Relaxed crystal structures

Ho4H9 (I4/mmm), relaxed in r2SCAN:
{"group": "I4/mmm", "cell": {"a": 5.116, "c": 10.277}, "sites": [["Ho", "4c", 0, 0.5, 0], ["Ho", "4e", 0, 0, 0.2476], ["H", "2a", 0, 0, 0], ["H", "16m", 0.2419, 0.2419, 0.3728]]}

Ca3MgH2 (Cmcm), relaxed in r2SCAN:
{"group": "Cmcm", "cell": {"a": 9.204, "b": 11.57, "c": 5.497}, "sites": [["Ca", "4c", 0, 0.1053, 0.25], ["Ca", "8g", 0.2144, 0.3904, 0.25], ["Mg", "4c", 0, 0.6762, 0.25], ["H", "8e", 0.1467, 0, 0]]}

Li3PdH2 (P-3m1), relaxed in r2SCAN:
{"group": "P-3m1", "cell": {"a": 2.778, "c": 8.865}, "sites": [["Li", "1a", 0, 0, 0], ["Li", "2d", "1/3", "2/3", 0.2628], ["Pd", "1b", 0, 0, 0.5], ["H", "2d", "1/3", "2/3", 0.8683]]}

Li3PdH2 (P4/mmm), relaxed in r2SCAN:
{"group": "P4/mmm", "cell": {"a": 3.033, "c": 7.549}, "sites": [["Pd", "1a", 0, 0, 0], ["Li", "1b", 0, 0, 0.5], ["Li", "2h", 0.5, 0.5, 0.2048], ["H", "2g", 0, 0, 0.2251]]}

NdZrH4 (P4/mmm), relaxed in r2SCAN:
{"group": "P4/mmm", "cell": {"a": 3.547, "c": 5.324}, "sites": [["Nd", "1a", 0, 0, 0], ["Zr", "1d", 0.5, 0.5, 0.5], ["H", "4i", 0, 0.5, 0.2885]]}

Ca3MgH2 (Cmcm), relaxed in r2SCAN:
{"group": "Cmcm", "cell": {"a": 3.85, "b": 13.943, "c": 10.808}, "sites": [["Ca", "4c", 0, 0.4643, 0.25], ["Ca", "8f", 0, 0.1278, 0.031], ["Mg", "4c", 0, 0.74, 0.25], ["H", "8f", 0, 0.981, 0.1265]]}

NdZrH4 (I41/amd), relaxed in r2SCAN:
{"group": "I4_1/amd", "origin": 1, "cell": {"a": 5.164, "c": 10.064}, "sites": [["Nd", "4a", 0, 0, 0], ["Zr", "4b", 0, 0, 0.5], ["H", "16f", 0.2846, 0.25, 0.125]]}
